Relaxed crystal structures

Mg2O(CN2) (P4/mmm), relaxed in r2SCAN+rVV10:
{"group": "P4/mmm", "cell": {"a": 3.879, "c": 5.056}, "sites": [["Mg", "2e", 0, 0.5, 0.5], ["C", "1a", 0, 0, 0], ["O", "1d", 0.5, 0.5, 0.5], ["N", "2g", 0, 0, 0.2425]]}

Mg2O(CN2) (R-3m), relaxed in r2SCAN+rVV10:
{"group": "R-3m", "cell": {"a": 3.118, "c": 21.441}, "sites": [["O", "3a", 0, 0, 0], ["C", "3b", 0, 0, 0.5], ["Mg", "6c", 0, 0, 0.2774], ["N", "6c", 0, 0, 0.4431]]}

Mg2O(CN2) (C2/c), relaxed in r2SCAN+rVV10:
{"group": "C2/c", "cell": {"a": 8.62, "b": 5.039, "c": 6.785, "beta": 112.53}, "sites": [["Mg", "8f", 0.2077, 0.4649, 0.8518], ["C", "4e", 0, 0.054, 0.25], ["O", "4e", 0, 0.3257, 0.25], ["N", "8f", 0.151, -0.0624, 0.3238]]}

Mg2O(CN2) (P-4m2), relaxed in r2SCAN+rVV10:
{"group": "P-4m2", "cell": {"a": 3.321, "c": 6.998}, "sites": [["O", "1a", 0, 0, 0], ["Mg", "2g", 0, 0.5, 0.1593], ["C", "1c", 0.5, 0.5, 0.5], ["N", "2f", 0.5, 0.5, 0.3256]]}

Mg2O(CN2) (P-3m1), relaxed in r2SCAN+rVV10:
{"group": "P-3m1", "cell": {"a": 3.12, "c": 85.706}, "sites": [["Mg", "1a", 0, 0, 0], ["O", "2d", "1/3", "2/3", 0.0139], ["Mg", "2d", "2/3", "1/3", 0.0278], ["O", "2c", 0, 0, 0.0416], ["Mg", "2d", "1/3", "2/3", 0.0555], ["O", "2d", "2/3", "1/3", 0.0694], ["Mg", "2c", 0, 0, 0.0833], ["O", "2d", "1/3", "2/3", 0.0971], ["Mg", "2d", "2/3", "1/3", 0.111], ["O", "2c", 0, 0, 0.1249], ["Mg", "2d", "1/3", "2/3", 0.1388], ["O", "2d", "2/3", "1/3", 0.1527], ["Mg", "2c", 0, 0, 0.1666], ["N", "2d", "1/3", "2/3", 0.1801], ["C", "2d", "1/3", "2/3", 0.1943], ["N", "2d", "1/3", "2/3", 0.2086], ["Mg", "2d", "2/3", "1/3", 0.2221], ["N", "2c", 0, 0, 0.2357], ["C", "2c", 0, 0, 0.2499], ["N", "2c", 0, 0, 0.2641], ["Mg", "2d", "1/3", "2/3", 0.2777], ["N", "2d", "2/3", "1/3", 0.2913], ["C", "2d", "2/3", "1/3", 0.3055], ["N", "2d", "2/3", "1/3", 0.3197], ["Mg", "2c", 0, 0, 0.3333], ["N", "2d", "1/3", "2/3", 0.3468], ["C", "2d", "1/3", "2/3", 0.3611], ["N", "2d", "1/3", "2/3", 0.3753], ["Mg", "2d", "2/3", "1/3", 0.3889], ["N", "2c", 0, 0, 0.4024], ["C", "2c", 0, 0, 0.4166], ["N", "2c", 0, 0, 0.4309], ["Mg", "2d", "1/3", "2/3", 0.4444], ["N", "2d", "2/3", "1/3", 0.458], ["C", "2d", "2/3", "1/3", 0.4722], ["N", "2d", "2/3", "1/3", 0.4864], ["Mg", "1b", 0, 0, 0.5]]}

Mg2O(CN2) (C2/m), relaxed in r2SCAN+rVV10:
{"group": "C2/m", "cell": {"a": 9.623, "b": 3.102, "c": 48.988, "beta": 93.14}, "sites": [["Mg", "2a", 0, 0, 0], ["O", "4i", 0.6406, 0, 0.0129], ["Mg", "4i", 0.281, 0, 0.0257], ["O", "4i", 0.9212, 0, 0.0384], ["Mg", "4i", 0.5616, 0, 0.0513], ["O", "4i", 0.2026, 0, 0.0645], ["Mg", "4i", 0.8432, 0, 0.0772], ["O", "4i", 0.4822, 0, 0.0894], ["Mg", "4i", 0.1236, 0, 0.1028], ["O", "4i", 0.7647, 0, 0.1169], ["Mg", "4i", 0.406, 0, 0.1281], ["O", "4i", 0.0432, 0, 0.1397], ["Mg", "4i", 0.6669, 0, 0.1548], ["N", "4i", 0.3022, 0, 0.1747], ["C", "4i", 0.4228, 0, 0.1844], ["N", "4i", 0.544, 0, 0.1931], ["Mg", "4i", 0.1601, 0, 0.2133], ["N", "4i", 0.7746, 0, 0.2351], ["C", "4i", 0.8991, 0, 0.2419], ["N", "4i", 0.0232, 0, 0.2486], ["Mg", "4i", 0.6343, 0, 0.2707], ["N", "4i", 0.2444, 0, 0.2934], ["C", "4i", 0.3695, 0, 0.2994], ["N", "4i", 0.4945, 0, 0.3053], ["Mg", "4i", 0.1031, 0, 0.3281], ["N", "4i", 0.7112, 0, 0.3511], ["C", "4i", 0.8366, 0, 0.3567], ["N", "4i", 0.9619, 0, 0.3624], ["Mg", "4i", 0.5695, 0, 0.3854], ["N", "4i", 0.1769, 0, 0.4085], ["C", "4i", 0.3023, 0, 0.4141], ["N", "4i", 0.4277, 0, 0.4196], ["Mg", "4i", 0.0349, 0, 0.4427], ["N", "4i", 0.642, 0, 0.4659], ["C", "4i", 0.7675, 0, 0.4714], ["N", "4i", 0.8929, 0, 0.4768], ["Mg", "2d", 0, 0.5, 0.5]]}

Mg2O(CN2) (C2/m), relaxed in r2SCAN+rVV10:
{"group": "C2/m", "cell": {"a": 9.574, "b": 3.047, "c": 9.727, "beta": 121.27}, "sites": [["Mg", "2a", 0, 0, 0], ["O", "4i", 0.6655, 0, 0.0561], ["Mg", "4i", 0.3363, 0, 0.1547], ["N", "4i", 0.0287, 0, 0.2737], ["C", "4i", 0.1769, 0, 0.3311], ["N", "4i", 0.3236, 0, 0.3829], ["Mg", "2c", 0, 0, 0.5]]}

Mg2O(CN2) (P63/mmc), relaxed in r2SCAN+rVV10:
{"group": "P6_3/mmc", "cell": {"a": 3.118, "c": 14.297}, "sites": [["O", "2a", 0, 0, 0], ["Mg", "4f", "2/3", "1/3", 0.0839], ["N", "4f", "1/3", "2/3", 0.1647], ["C", "2c", "1/3", "2/3", 0.25]]}

Mg2O(CN2) (C2/m), relaxed in r2SCAN+rVV10:
{"group": "C2/m", "cell": {"a": 9.628, "b": 3.103, "c": 53.23, "beta": 95.84}, "sites": [["O", "2a", 0, 0, 0], ["Mg", "4i", 0.6434, 0, 0.0118], ["O", "4i", 0.2872, 0, 0.0238], ["Mg", "4i", 0.9309, 0, 0.0356], ["O", "4i", 0.574, 0, 0.0474], ["Mg", "4i", 0.2174, 0, 0.0593], ["O", "4i", 0.8617, 0, 0.0714], ["Mg", "4i", 0.5054, 0, 0.0831], ["O", "4i", 0.1473, 0, 0.0945], ["Mg", "4i", 0.7919, 0, 0.1068], ["O", "4i", 0.4365, 0, 0.1198], ["Mg", "4i", 0.0804, 0, 0.1302], ["O", "4i", 0.7205, 0, 0.1409], ["Mg", "4i", 0.3477, 0, 0.1548], ["N", "4i", 0.9878, 0, 0.1732], ["C", "4i", 0.1107, 0, 0.1822], ["N", "4i", 0.234, 0, 0.1902], ["Mg", "4i", 0.8549, 0, 0.2088], ["N", "4i", 0.4745, 0, 0.2291], ["C", "4i", 0.6005, 0, 0.2353], ["N", "4i", 0.7262, 0, 0.2414], ["Mg", "4i", 0.3425, 0, 0.2619], ["N", "4i", 0.9579, 0, 0.2829], ["C", "4i", 0.0844, 0, 0.2883], ["N", "4i", 0.2108, 0, 0.2938], ["Mg", "4i", 0.8246, 0, 0.3149], ["N", "4i", 0.4381, 0, 0.3362], ["C", "4i", 0.5648, 0, 0.3413], ["N", "4i", 0.6914, 0, 0.3465], ["Mg", "4i", 0.3042, 0, 0.3678], ["N", "4i", 0.9169, 0, 0.3892], ["C", "4i", 0.0437, 0, 0.3942], ["N", "4i", 0.1704, 0, 0.3992], ["Mg", "4i", 0.7828, 0, 0.4207], ["N", "4i", 0.3952, 0, 0.4421], ["C", "4i", 0.5219, 0, 0.4471], ["N", "4i", 0.6487, 0, 0.4521], ["Mg", "4i", 0.261, 0, 0.4736], ["N", "4i", 0.8733, 0, 0.495], ["C", "2c", 0, 0, 0.5]]}

Mg2O(CN2) (C2/m), relaxed in r2SCAN+rVV10:
{"group": "C2/m", "cell": {"a": 5.4, "b": 3.118, "c": 14.392, "beta": 97.03}, "sites": [["C", "2a", 0, 0, 0], ["N", "4i", 0.0454, 0, 0.0851], ["Mg", "4i", 0.4038, 0, 0.166], ["O", "4i", 0.7645, 0, 0.25], ["Mg", "4i", 0.1251, 0, 0.3339], ["N", "4i", 0.4859, 0, 0.4148], ["C", "2d", 0, 0.5, 0.5]]}
